Relaxed structures from a DFT study of these cases:
- N in place of one Si atom in the top plane of the Si-terminated TaSi2(10-12) surface
- N in place of one Si atom 0.4 Å below the Si-terminated TaSi2(10-12) surface
- N in place of one Si atom 1.9 Å below the Si-terminated TaSi2(10-12) surface
- N in place of one Si atom 4.2 Å below the Si-terminated TaSi2(10-12) surface

They can include metastable forms, forms that only their symmetry keeps from distorting, and reference structures, such as a clean host or a free molecule. Many lattices were held, and may come from another functional. Learned potentials proposed many of the starting structures, and made any amorphous part.

A slab (1 N, 51 Si and 24 Ta atoms), relaxed in rev-vdW-DF2 with the first 24 atoms held:
76
Lattice="9.6002 0 0 0 10.607 0 0 0 23.9" pbc="T T F"
Si 1.147 6.573 5.538
Si 5.947 6.573 5.538
Si 3.547 10.157 5.5
Si 8.347 10.157 5.5
Si 2.4 2.47 5.988
Si 7.2 2.47 5.988
Si 3.654 5.536 6.361
Si 8.454 5.536 6.361
Ta 1.2 9.047 6.38
Ta 6 9.047 6.38
Ta 0 1.433 6.81
Ta 4.8 1.433 6.81
Ta 1.2 4.425 7.24
Ta 6 4.425 7.24
Si 3.654 7.937 7.259
Si 8.454 7.937 7.259
Si 2.4 0.395 7.632
Si 7.2 0.395 7.632
Si 3.547 3.315 8.12
Si 8.347 3.315 8.12
Si 1.147 6.899 8.082
Si 5.947 6.899 8.082
Si 0 9.819 8.569
Si 4.8 9.819 8.569
Si 1.255 2.264 8.927
Si 6.056 2.262 8.924
Ta 3.59 5.787 8.986
Ta 8.39 5.785 8.971
Ta 2.39 8.768 9.415
Ta 7.189 8.769 9.421
Ta 3.599 1.163 9.827
Ta 8.401 1.165 9.834
Si 1.242 4.671 9.823
Si 6.043 4.674 9.822
Si 4.793 7.748 10.217
Si 9.593 7.749 10.222
Si 1.136 0.054 10.712
Si 5.935 0.057 10.715
Si 3.553 3.646 10.704
Si 8.35 3.649 10.681
Si 7.189 6.575 11.139
Si 2.376 6.568 11.16
Ta 1.206 2.545 11.54
Ta 5.992 2.537 11.544
Si 3.65 9.632 11.56
Si 8.462 9.642 11.559
Ta 0.008 5.544 11.975
Ta 4.809 5.571 11.957
Si 3.621 1.451 12.45
Si 8.47 1.457 12.439
Ta 1.185 8.504 12.425
Ta 5.981 8.52 12.408
Si 2.396 4.522 12.81
Si 7.177 4.51 12.767
Si 1.192 0.371 13.301
Si 5.952 0.364 13.307
Si 3.524 7.418 13.295
Si 8.33 7.416 13.279
Si 4.83 3.276 13.756
Si 9.577 3.292 13.769
Ta 3.567 9.879 14.145
Ta 8.351 9.89 14.135
Si 1.197 6.421 14.261
Si 6.049 6.441 14.255
Ta 7.177 2.3 14.48
Ta 2.392 2.419 14.663
Ta 8.38 5.281 14.864
Ta 3.573 5.149 15.028
Si 1.178 9.014 15.066
Si 6.006 8.972 15.068
Si 0.119 1.153 15.369
Si 4.914 1.178 15.371
Si 6.067 4.394 15.695
Si 4.008 7.682 15.697
Si 8.79 7.677 15.681
N 2.651 3.765 16.002

A slab (1 N, 51 Si and 24 Ta atoms), relaxed in rev-vdW-DF2 with the first 24 atoms held:
76
Lattice="9.6002 0 0 0 10.607 0 0 0 23.9" pbc="T T F"
Si 1.147 6.573 5.538
Si 5.947 6.573 5.538
Si 3.547 10.157 5.5
Si 8.347 10.157 5.5
Si 2.4 2.47 5.988
Si 7.2 2.47 5.988
Si 3.654 5.536 6.361
Si 8.454 5.536 6.361
Ta 1.2 9.047 6.38
Ta 6 9.047 6.38
Ta 0 1.433 6.81
Ta 4.8 1.433 6.81
Ta 1.2 4.425 7.24
Ta 6 4.425 7.24
Si 3.654 7.937 7.259
Si 8.454 7.937 7.259
Si 2.4 0.395 7.632
Si 7.2 0.395 7.632
Si 3.547 3.315 8.12
Si 8.347 3.315 8.12
Si 1.147 6.899 8.082
Si 5.947 6.899 8.082
Si 0 9.819 8.569
Si 4.8 9.819 8.569
Si 1.25 2.26 8.934
Si 6.053 2.265 8.924
Ta 3.586 5.793 8.978
Ta 8.386 5.787 8.972
Ta 2.384 8.77 9.417
Ta 7.192 8.771 9.405
Ta 3.598 1.164 9.82
Ta 8.394 1.16 9.849
Si 1.246 4.662 9.829
Si 6.043 4.676 9.824
Si 9.587 7.749 10.209
Si 4.798 7.756 10.214
Si 5.945 0.055 10.711
Si 3.547 3.656 10.686
Si 8.341 3.657 10.687
Si 1.13 0.056 10.754
Si 2.374 6.569 11.148
Si 7.187 6.565 11.155
Ta 6 2.543 11.528
Si 3.649 9.638 11.541
Ta 1.204 2.547 11.56
Si 8.432 9.614 11.584
Ta 0.01 5.543 11.991
Ta 4.812 5.567 11.965
Si 3.654 1.435 12.409
Si 8.441 1.438 12.437
Ta 1.196 8.517 12.385
Ta 5.986 8.526 12.409
Si 2.392 4.528 12.781
Si 7.187 4.528 12.78
Si 3.551 7.425 13.246
Si 5.896 0.386 13.275
Si 8.355 7.426 13.279
Si 1.158 0.334 13.474
Si 0.015 3.3 13.787
Si 4.796 3.296 13.77
Ta 3.563 9.878 14.119
Si 1.184 6.412 14.312
Si 6.001 6.399 14.284
Ta 8.34 9.988 14.284
Ta 2.454 2.346 14.447
Ta 7.205 2.228 14.582
Ta 8.399 5.249 14.92
Ta 3.61 5.259 14.914
Si 5.961 8.783 15.042
Si 1.224 8.866 15.039
Si 4.755 1.313 15.319
N 8.168 0.85 15.522
Si 1.19 4.344 15.714
Si 5.944 4.341 15.726
Si 3.764 7.687 15.674
Si 8.678 7.697 15.7

A slab (1 N, 51 Si and 24 Ta atoms), relaxed in rev-vdW-DF2 with the first 24 atoms held:
76
Lattice="9.6002 0 0 0 10.607 0 0 0 23.9" pbc="T T F"
Si 1.147 6.573 5.538
Si 5.947 6.573 5.538
Si 3.547 10.157 5.5
Si 8.347 10.157 5.5
Si 2.4 2.47 5.988
Si 7.2 2.47 5.988
Si 3.654 5.536 6.361
Si 8.454 5.536 6.361
Ta 1.2 9.047 6.38
Ta 6 9.047 6.38
Ta 0 1.433 6.81
Ta 4.8 1.433 6.81
Ta 1.2 4.425 7.24
Ta 6 4.425 7.24
Si 3.654 7.937 7.259
Si 8.454 7.937 7.259
Si 2.4 0.395 7.632
Si 7.2 0.395 7.632
Si 3.547 3.315 8.12
Si 8.347 3.315 8.12
Si 1.147 6.899 8.082
Si 5.947 6.899 8.082
Si 0 9.819 8.569
Si 4.8 9.819 8.569
Si 6.05 2.262 8.923
Si 1.246 2.26 8.954
Ta 3.599 5.783 8.975
Ta 8.392 5.783 8.973
Ta 2.386 8.772 9.408
Ta 7.188 8.778 9.408
Ta 3.592 1.163 9.812
Ta 8.397 1.161 9.838
Si 1.249 4.666 9.826
Si 6.045 4.668 9.823
Si 4.789 7.752 10.208
Si 9.582 7.753 10.213
Si 5.929 0.048 10.718
Si 1.13 0.06 10.729
Si 8.397 3.639 10.71
Si 3.532 3.654 10.709
Si 2.389 6.568 11.155
Si 7.176 6.568 11.15
Ta 6.005 2.54 11.531
Si 3.641 9.637 11.544
Ta 1.226 2.519 11.586
Si 8.443 9.665 11.574
Ta 9.593 5.615 11.933
Ta 4.806 5.571 11.958
Si 3.685 1.422 12.386
Si 8.436 1.486 12.439
Ta 1.175 8.522 12.397
Ta 5.969 8.508 12.409
Si 2.285 4.523 12.824
Si 7.262 4.481 12.755
Si 5.97 0.331 13.35
Si 3.521 7.405 13.267
Si 8.328 7.419 13.262
Si 1.186 0.364 13.437
Si 4.787 3.345 13.733
Ta 3.561 9.875 14.116
Ta 8.367 9.872 14.147
Si 1.154 6.38 14.262
Si 6.033 6.418 14.289
Ta 7.075 2.363 14.434
Ta 2.483 2.373 14.494
Ta 8.402 5.164 14.911
Ta 3.58 5.271 14.929
Si 9.427 1.796 14.976
Si 1.189 8.856 15.024
Si 6.006 8.876 15.062
Si 4.808 1.301 15.296
Si 5.918 4.373 15.713
Si 8.532 7.623 15.673
Si 3.876 7.717 15.684
N 1.057 2.628 15.883
Si 1.268 4.421 16.021

A slab (1 N, 51 Si and 24 Ta atoms), relaxed in rev-vdW-DF2 with the first 24 atoms held:
76
Lattice="9.6002 0 0 0 10.607 0 0 0 23.9" pbc="T T F"
Si 1.147 6.573 5.538
Si 5.947 6.573 5.538
Si 3.547 10.157 5.5
Si 8.347 10.157 5.5
Si 2.4 2.47 5.988
Si 7.2 2.47 5.988
Si 3.654 5.536 6.361
Si 8.454 5.536 6.361
Ta 1.2 9.047 6.38
Ta 6 9.047 6.38
Ta 0 1.433 6.81
Ta 4.8 1.433 6.81
Ta 1.2 4.425 7.24
Ta 6 4.425 7.24
Si 3.654 7.937 7.259
Si 8.454 7.937 7.259
Si 2.4 0.395 7.632
Si 7.2 0.395 7.632
Si 3.547 3.315 8.12
Si 8.347 3.315 8.12
Si 1.147 6.899 8.082
Si 5.947 6.899 8.082
Si 0 9.819 8.569
Si 4.8 9.819 8.569
Si 1.247 2.259 8.935
Si 6.05 2.261 8.929
Ta 3.596 5.787 8.976
Ta 8.389 5.785 8.976
Ta 2.389 8.77 9.415
Ta 7.188 8.779 9.408
Ta 3.593 1.162 9.827
Ta 8.391 1.155 9.819
Si 1.247 4.671 9.824
Si 6.042 4.666 9.826
Si 4.791 7.755 10.217
Si 9.582 7.759 10.21
Si 5.93 0.048 10.725
Si 1.131 0.051 10.722
Si 8.409 3.627 10.721
Si 3.536 3.652 10.704
Si 2.384 6.561 11.159
Si 7.168 6.571 11.15
Ta 1.226 2.506 11.531
Ta 6.003 2.534 11.537
Si 3.648 9.64 11.56
Si 8.439 9.667 11.572
Ta 9.589 5.62 11.936
Ta 4.797 5.552 11.978
Si 3.681 1.426 12.423
Si 8.489 1.477 12.418
Ta 1.167 8.518 12.409
Ta 5.969 8.517 12.418
Si 7.238 4.493 12.736
Si 2.261 4.464 12.821
Si 3.518 7.407 13.261
Si 8.319 7.448 13.251
Si 1.169 0.403 13.358
Si 6.01 0.367 13.372
Si 4.825 3.282 13.773
Ta 3.572 9.864 14.144
Ta 8.389 9.904 14.162
Si 1.145 6.393 14.299
Si 5.993 6.416 14.287
Ta 2.454 2.304 14.495
Ta 7.287 2.399 14.504
Ta 8.384 5.139 14.903
Ta 3.577 5.222 14.893
N 9.26 3.186 15.035
Si 1.189 8.883 15.053
Si 6.003 8.855 15.066
Si 4.841 1.309 15.316
Si 0.13 1.376 15.394
Si 1.084 4.273 15.739
Si 5.923 4.37 15.715
Si 8.656 7.641 15.665
Si 3.827 7.661 15.676

A slab (1 N, 51 Si and 24 Ta atoms), relaxed in rev-vdW-DF2 with the first 24 atoms held:
76
Lattice="9.6002 0 0 0 10.607 0 0 0 23.9" pbc="T T F"
Si 1.147 6.573 5.538
Si 5.947 6.573 5.538
Si 3.547 10.157 5.5
Si 8.347 10.157 5.5
Si 2.4 2.47 5.988
Si 7.2 2.47 5.988
Si 3.654 5.536 6.361
Si 8.454 5.536 6.361
Ta 1.2 9.047 6.38
Ta 6 9.047 6.38
Ta 0 1.433 6.81
Ta 4.8 1.433 6.81
Ta 1.2 4.425 7.24
Ta 6 4.425 7.24
Si 3.654 7.937 7.259
Si 8.454 7.937 7.259
Si 2.4 0.395 7.632
Si 7.2 0.395 7.632
Si 3.547 3.315 8.12
Si 8.347 3.315 8.12
Si 1.147 6.899 8.082
Si 5.947 6.899 8.082
Si 0 9.819 8.569
Si 4.8 9.819 8.569
Si 1.244 2.255 8.933
Si 6.052 2.259 8.931
Ta 8.391 5.762 8.946
Ta 3.592 5.791 8.977
Ta 2.394 8.782 9.406
Ta 7.18 8.765 9.359
Ta 3.589 1.151 9.837
Ta 8.386 1.191 9.811
Si 1.246 4.665 9.813
Si 6.036 4.668 9.822
Si 4.786 7.776 10.222
Si 9.568 7.752 10.152
Si 1.066 0.041 10.72
Si 6.052 0.054 10.731
Si 8.334 3.642 10.697
Si 3.541 3.659 10.688
Si 2.352 6.61 11.142
Si 7.167 6.56 11.08
Ta 1.217 2.552 11.544
Ta 5.985 2.561 11.549
Si 3.657 9.644 11.552
Ta 9.598 5.546 11.936
Ta 4.78 5.585 11.958
Si 3.659 1.44 12.42
Si 8.433 1.423 12.424
Ta 1.013 8.52 12.385
Ta 6.084 8.537 12.381
N 8.392 8.898 12.55
Si 2.378 4.533 12.766
Si 7.156 4.522 12.784
Si 8.22 7.228 13.259
Si 3.48 7.439 13.259
Si 1.144 0.364 13.396
Si 5.955 0.396 13.351
Si 9.568 3.305 13.736
Si 4.776 3.298 13.791
Ta 3.563 9.891 14.127
Ta 8.36 9.915 14.225
Si 1.171 6.456 14.287
Si 5.942 6.475 14.303
Ta 2.373 2.343 14.456
Ta 7.174 2.368 14.506
Ta 3.571 5.286 14.907
Ta 8.38 5.259 14.941
Si 1.187 8.918 15.035
Si 5.966 8.939 15.04
Si 4.84 1.297 15.343
Si 0.034 1.425 15.375
Si 1.161 4.366 15.667
Si 5.937 4.389 15.695
Si 3.858 7.715 15.674
Si 8.672 7.697 15.702

A slab (1 N, 51 Si and 24 Ta atoms), relaxed in rev-vdW-DF2 with the first 24 atoms held:
76
Lattice="9.6002 0 0 0 10.607 0 0 0 23.9" pbc="T T F"
Si 1.147 6.573 5.538
Si 5.947 6.573 5.538
Si 3.547 10.157 5.5
Si 8.347 10.157 5.5
Si 2.4 2.47 5.988
Si 7.2 2.47 5.988
Si 3.654 5.536 6.361
Si 8.454 5.536 6.361
Ta 1.2 9.047 6.38
Ta 6 9.047 6.38
Ta 0 1.433 6.81
Ta 4.8 1.433 6.81
Ta 1.2 4.425 7.24
Ta 6 4.425 7.24
Si 3.654 7.937 7.259
Si 8.454 7.937 7.259
Si 2.4 0.395 7.632
Si 7.2 0.395 7.632
Si 3.547 3.315 8.12
Si 8.347 3.315 8.12
Si 1.147 6.899 8.082
Si 5.947 6.899 8.082
Si 0 9.819 8.569
Si 4.8 9.819 8.569
Si 1.242 2.267 8.917
Si 6.061 2.264 8.921
Ta 3.599 5.785 8.97
Ta 8.378 5.781 8.964
Ta 2.402 8.76 9.416
Ta 7.263 8.82 9.61
Ta 8.37 1.146 9.844
Ta 3.576 1.154 9.824
Si 1.253 4.674 9.805
Si 6.023 4.665 9.818
Si 0.034 7.697 10.187
Si 4.794 7.747 10.207
Si 1.159 0.077 10.667
Si 5.881 0.114 10.713
Si 3.54 3.648 10.682
Si 8.34 3.649 10.66
Si 2.388 6.555 11.143
Si 7.177 6.499 11.153
Ta 1.195 2.56 11.522
Ta 5.991 2.557 11.55
N 8.085 9.465 11.587
Si 3.637 9.626 11.56
Ta 0.01 5.535 11.938
Ta 4.789 5.561 11.965
Ta 6.033 8.533 12.322
Si 3.652 1.44 12.413
Si 8.451 1.568 12.415
Ta 1.145 8.484 12.387
Si 2.379 4.506 12.793
Si 7.17 4.503 12.793
Si 1.151 0.35 13.202
Si 5.897 0.389 13.324
Si 8.313 7.297 13.251
Si 3.478 7.413 13.272
Ta 8.343 9.813 13.68
Si 4.774 3.275 13.809
Si 9.594 3.296 13.793
Ta 3.548 9.876 14.136
Si 1.176 6.425 14.257
Si 5.956 6.419 14.279
Ta 2.353 2.267 14.456
Ta 7.174 2.293 14.493
Ta 3.588 5.259 14.925
Ta 8.381 5.255 14.913
Si 6.075 8.869 14.94
Si 1.087 9.055 15.038
Si 0.016 1.142 15.228
Si 4.832 1.28 15.359
Si 8.763 7.73 15.635
Si 5.963 4.347 15.715
Si 1.165 4.357 15.699
Si 3.874 7.694 15.66
